Relaxed structures: P4/nmm LaOF(101) on P63/mmc WS2(0001)

2 cells of LaOF(101) on 7 of WS2(0001), with [010] along [5-4-10]; the film is strained by +3.2% and +2.5% in the plane and −2.6% along its normal. The learned potential PET-MAD placed the film on the substrate, for up to three pairs of terminations. DFT then relaxed up to 6 Å on each side of the interface, with the rest of the substrate held and the rest of the film rigid, and the same atoms of each slab alone.

The interface (24 F, 24 La, 24 O, 56 S and 28 W atoms), relaxed in r2SCAN+rVV10:
156
Lattice="-1.5837 8.2292 0 -6.3348 -5.4861 0 0 0 56" pbc="T T F"
S -6.334 -1.83 7.011
S -3.166 -1.83 7.011
S -4.75 0.913 7.011
S -1.583 0.913 7.011
S -6.334 3.656 7.011
S -3.166 3.656 7.011
S -1.583 6.4 7.011
W -6.335 -3.659 8.573
W -4.752 -0.916 8.573
W -1.584 -0.916 8.573
W -6.335 1.827 8.573
W -3.168 1.827 8.573
W -4.752 4.57 8.573
W -1.584 4.57 8.573
S -6.335 -1.829 10.135
S -3.167 -1.829 10.135
S -4.751 0.914 10.135
S -1.584 0.914 10.135
S -6.335 3.657 10.135
S -3.167 3.657 10.135
S -1.584 6.4 10.135
S -6.335 -3.657 13.188
S -4.751 -0.914 13.188
S -1.584 -0.914 13.188
S -6.335 1.829 13.188
S -3.167 1.829 13.188
S -4.751 4.572 13.188
S -1.584 4.572 13.188
W -6.335 -1.829 14.749
W -3.167 -1.829 14.749
W -4.751 0.914 14.749
W -1.584 0.914 14.749
W -6.335 3.657 14.749
W -3.167 3.657 14.749
W -1.584 6.401 14.749
S -6.335 -3.657 16.311
S -4.751 -0.914 16.311
S -1.584 -0.914 16.311
S -6.335 1.829 16.311
S -3.167 1.829 16.311
S -4.751 4.572 16.311
S -1.584 4.572 16.311
S -6.335 -1.829 19.397
S -3.167 -1.829 19.397
S -4.751 0.914 19.397
S -1.584 0.914 19.397
S -6.335 3.657 19.397
S -3.167 3.657 19.397
S -1.584 6.401 19.397
W -6.335 -3.657 20.959
W -4.751 -0.914 20.959
W -1.584 -0.914 20.959
W -6.335 1.829 20.959
W -3.167 1.829 20.959
W -4.751 4.572 20.959
W -1.584 4.572 20.959
S -6.335 -1.829 22.521
S -3.167 -1.829 22.521
S -4.751 0.914 22.521
S -1.584 0.914 22.521
S -6.335 3.657 22.521
S -3.167 3.657 22.521
S -1.584 6.401 22.521
S -6.312 -3.668 25.617
S -4.715 -0.925 25.619
S -1.558 -0.923 25.622
S -6.305 1.819 25.604
S -3.133 1.824 25.617
S -4.721 4.566 25.62
S -1.552 4.556 25.612
W -6.302 -1.84 27.178
W -3.136 -1.84 27.189
W -4.718 0.91 27.171
W -1.556 0.905 27.188
W -6.31 3.647 27.171
W -3.137 3.65 27.183
W -1.55 6.383 27.169
S -6.308 -3.669 28.749
S -4.721 -0.911 28.743
S -1.543 -0.929 28.744
S -6.306 1.817 28.72
S -3.14 1.829 28.748
S -4.73 4.555 28.746
S -1.544 4.558 28.743
O -3.024 4.724 31.449
F -5.478 -2.177 31.491
O -2.217 0.586 31.459
F -6.286 1.957 31.632
La -1.673 2.833 32.068
La -2.477 6.953 32.08
La -4.431 0.168 32.238
La -5.224 4.292 32.234
O -3.047 -1.692 32.944
O -3.814 2.421 32.932
F -6.229 -4.41 32.983
F -7.001 -0.359 32.973
O -4.577 0.144 34.564
F -1.46 2.877 34.551
O -5.366 4.256 34.567
F -2.247 6.987 34.551
La -3.197 -1.726 35.284
La -3.985 2.39 35.277
La -5.988 -4.395 35.447
La -6.782 -0.28 35.446
F -2.201 0.596 36.147
F -2.992 4.71 36.147
O -5.391 -2.148 36.15
O -6.182 1.967 36.15
O -6.14 -4.425 37.814
F -2.992 -1.689 37.819
O -6.931 -0.31 37.814
F -3.784 2.426 37.819
La -5.55 -2.17 38.512
La -6.342 1.945 38.512
La -1.991 0.634 38.688
La -2.783 4.748 38.688
F -4.545 0.145 39.384
O -1.4 2.887 39.387
F -5.337 4.259 39.384
O -2.192 7.002 39.387
F -5.337 -2.14 41.056
O -2.149 0.61 41.051
F -6.128 1.975 41.056
O -2.941 4.724 41.051
La -1.56 2.865 41.749
La -2.351 6.98 41.749
La -4.335 0.182 41.925
La -5.127 4.297 41.925
F -6.097 -4.421 42.621
O -2.952 -1.678 42.624
F -6.889 -0.307 42.621
O -3.744 2.436 42.624
O -4.493 0.159 44.288
F -1.346 2.895 44.293
O -5.285 4.273 44.288
F -2.138 7.01 44.293
La -3.111 -1.712 44.993
La -3.903 2.402 44.993
La -5.892 -4.38 45.169
La -6.683 -0.265 45.169
O -5.306 -2.133 45.885
F -2.089 0.618 45.902
O -6.098 1.981 45.885
F -2.881 4.733 45.902
O -6.065 -4.413 47.496
F -2.865 -1.666 47.459
O -6.857 -0.298 47.496
F -3.657 2.448 47.459
La -5.463 -2.166 48.233
La -6.255 1.949 48.233
La -1.853 0.668 48.391
La -2.645 4.783 48.391
O -1.292 2.904 49.02
O -2.084 7.019 49.02
F -4.44 0.166 49.067
F -5.232 4.281 49.067

The strained slab of P4/nmm LaOF(101) alone (24 F, 24 La and 24 O atoms), relaxed in r2SCAN+rVV10:
72
Lattice="-1.5837 8.2292 0 -6.3348 -5.4861 0 0 0 30.72" pbc="T T F"
F -5.467 -2.174 6.579
O -2.207 0.586 6.584
F -6.261 1.939 6.581
O -2.999 4.702 6.585
La -1.663 2.825 7.203
La -2.454 6.939 7.202
La -4.409 0.162 7.369
La -5.201 4.278 7.369
F -6.185 -4.444 8.113
O -3.028 -1.705 8.076
F -6.976 -0.333 8.113
O -3.82 2.41 8.076
O -4.56 0.135 9.703
F -1.442 2.867 9.676
O -5.351 4.249 9.703
F -2.233 6.982 9.675
La -3.18 -1.734 10.417
La -3.971 2.381 10.417
La -5.971 -4.403 10.585
La -6.763 -0.288 10.585
O -5.376 -2.155 11.291
F -2.186 0.588 11.288
O -6.168 1.959 11.291
F -2.978 4.703 11.288
O -6.125 -4.433 12.955
F -2.978 -1.696 12.96
O -6.917 -0.318 12.955
F -3.77 2.419 12.96
La -5.536 -2.177 13.653
La -6.327 1.937 13.653
La -1.976 0.626 13.829
La -2.768 4.741 13.829
F -4.53 0.137 14.525
O -1.385 2.88 14.528
F -5.322 4.252 14.525
O -2.177 6.994 14.528
F -5.322 -2.147 16.197
O -2.135 0.602 16.192
F -6.114 1.967 16.197
O -2.926 4.717 16.192
La -1.545 2.858 16.89
La -2.337 6.972 16.89
La -4.321 0.175 17.066
La -5.112 4.29 17.066
F -6.083 -4.429 17.762
O -2.938 -1.686 17.765
F -6.875 -0.314 17.762
O -3.73 2.429 17.765
O -4.479 0.151 19.429
F -1.331 2.888 19.434
O -5.271 4.266 19.429
F -2.123 7.002 19.434
La -3.097 -1.72 20.134
La -3.889 2.395 20.134
La -5.877 -4.388 20.31
La -6.669 -0.273 20.31
O -5.292 -2.141 21.026
F -2.075 0.611 21.043
O -6.084 1.974 21.026
F -2.866 4.726 21.043
O -6.051 -4.421 22.637
F -2.85 -1.674 22.6
O -6.843 -0.306 22.637
F -3.642 2.441 22.6
La -5.449 -2.173 23.374
La -6.241 1.941 23.374
La -1.838 0.661 23.531
La -2.63 4.775 23.531
F -4.426 0.159 24.208
O -1.278 2.897 24.161
F -5.218 4.274 24.208
O -2.069 7.011 24.161
